Relaxed structures: P63/mmc Ru(0001) on R-3m Sb2Te2Se(0001)

7 cells of Ru(0001) on 3 of Sb2Te2Se(0001), with [1-540] along [10-10]; the film is strained by +1.8% and +1.8% in the plane and −0.8% along its normal. The learned potential PET-MAD placed the film on the substrate, for up to three pairs of terminations. DFT then relaxed up to 6 Å on each side of the interface, with the rest of the substrate held and the rest of the film rigid, and the same atoms of each slab alone.

The interface (Ru42Sb18Se9Te18), relaxed in r2SCAN+rVV10:
87
Lattice="0 7.273 0 -6.2986 -3.6365 0 0 0 53.76" pbc="T T F"
Te -4.194 -0.001 6.774
Te -6.294 3.635 6.774
Te -2.095 3.635 6.774
Sb -6.295 1.214 8.498
Sb -2.096 1.213 8.498
Sb -4.195 4.85 8.498
Se -6.293 -1.21 10.294
Se -4.193 2.427 10.294
Se -2.094 6.063 10.294
Sb -4.199 0 12.088
Sb 0 0 12.088
Sb -2.099 3.636 12.088
Te -4.199 -2.424 13.822
Te -2.099 1.212 13.822
Te 0 4.849 13.822
Te -2.099 -1.212 16.931
Te -4.199 2.424 16.931
Te 0 2.424 16.931
Sb -4.199 0 18.666
Sb 0 0 18.666
Sb -2.099 3.636 18.666
Se -4.199 -2.424 20.447
Se -2.099 1.212 20.447
Se 0 4.849 20.447
Sb -2.099 -1.212 22.228
Sb -4.199 2.424 22.228
Sb 0 2.424 22.228
Te -4.199 0 23.963
Te 0 0 23.963
Te -2.099 3.636 23.963
Te -4.199 -2.424 27.072
Te -2.099 1.212 27.072
Te 0 4.849 27.072
Sb -2.099 -1.212 28.806
Sb -4.199 2.424 28.806
Sb 0 2.424 28.806
Se -4.197 -0.078 30.616
Se -0.066 0.04 30.612
Se -2.035 3.684 30.626
Sb -4.224 -2.435 32.374
Sb -6.272 1.215 32.374
Sb -2.113 1.251 32.386
Te -2.102 -1.205 34.006
Te -0.009 2.435 34.345
Te -4.204 2.436 34.367
Ru -2.106 -1.2 36.587
Ru -4.803 -0.684 36.587
Ru -0.311 0.879 36.588
Ru -3.017 1.389 36.578
Ru -5.709 1.933 36.576
Ru -1.202 3.478 36.589
Ru -3.891 3.992 36.576
Ru -5.107 -2.236 38.607
Ru -3.31 -0.16 38.618
Ru -6.005 0.355 38.607
Ru -1.501 1.916 38.607
Ru -4.206 2.436 38.589
Ru -2.407 4.51 38.619
Ru -0.6 6.595 38.618
Ru -2.106 -1.201 40.714
Ru -4.808 -0.683 40.719
Ru -0.305 0.877 40.719
Ru -3.005 1.399 40.71
Ru -5.703 1.913 40.71
Ru -1.204 3.473 40.718
Ru -3.909 3.993 40.711
Ru -5.104 -2.24 42.838
Ru -3.304 -0.162 42.838
Ru -6.003 0.357 42.838
Ru -1.504 1.916 42.838
Ru -4.204 2.435 42.838
Ru -2.404 4.513 42.838
Ru -0.605 6.591 42.838
Ru -2.103 -1.201 44.971
Ru -4.802 -0.682 44.971
Ru -0.303 0.877 44.971
Ru -3.003 1.397 44.971
Ru -5.702 1.916 44.971
Ru -1.203 3.474 44.971
Ru -3.903 3.994 44.971
Ru -5.103 -2.241 47.004
Ru -3.303 -0.163 47.004
Ru -6.003 0.357 47.004
Ru -1.504 1.915 47.004
Ru -4.203 2.435 47.004
Ru -2.404 4.513 47.004
Ru -0.604 6.591 47.004

The strained slab of P63/mmc Ru(0001) alone (Ru42), relaxed in r2SCAN+rVV10:
42
Lattice="0 7.273 0 -6.2986 -3.6365 0 0 0 24" pbc="T T F"
Ru -2.1 -1.193 6.805
Ru -4.8 -0.673 6.805
Ru -0.301 0.885 6.805
Ru -3 1.405 6.805
Ru -5.699 1.924 6.805
Ru -1.2 3.483 6.805
Ru -3.9 4.002 6.805
Ru -5.102 -2.232 8.817
Ru -3.302 -0.154 8.817
Ru -6.002 0.366 8.817
Ru -1.503 1.924 8.817
Ru -4.202 2.443 8.817
Ru -2.403 4.522 8.817
Ru -0.603 6.599 8.817
Ru -2.103 -1.195 10.925
Ru -4.802 -0.675 10.925
Ru -0.303 0.883 10.925
Ru -3.003 1.403 10.925
Ru -5.702 1.922 10.925
Ru -1.203 3.481 10.925
Ru -3.903 4 10.925
Ru -5.105 -2.236 13.047
Ru -3.305 -0.158 13.047
Ru -6.005 0.361 13.047
Ru -1.506 1.92 13.047
Ru -4.205 2.439 13.047
Ru -2.405 4.517 13.047
Ru -0.606 6.595 13.047
Ru -2.104 -1.197 15.181
Ru -4.803 -0.677 15.181
Ru -0.304 0.881 15.181
Ru -3.004 1.401 15.181
Ru -5.703 1.92 15.181
Ru -1.204 3.479 15.181
Ru -3.904 3.998 15.181
Ru -5.104 -2.236 17.213
Ru -3.304 -0.159 17.213
Ru -6.004 0.361 17.213
Ru -1.505 1.92 17.213
Ru -4.204 2.439 17.213
Ru -2.405 4.517 17.213
Ru -0.605 6.595 17.213
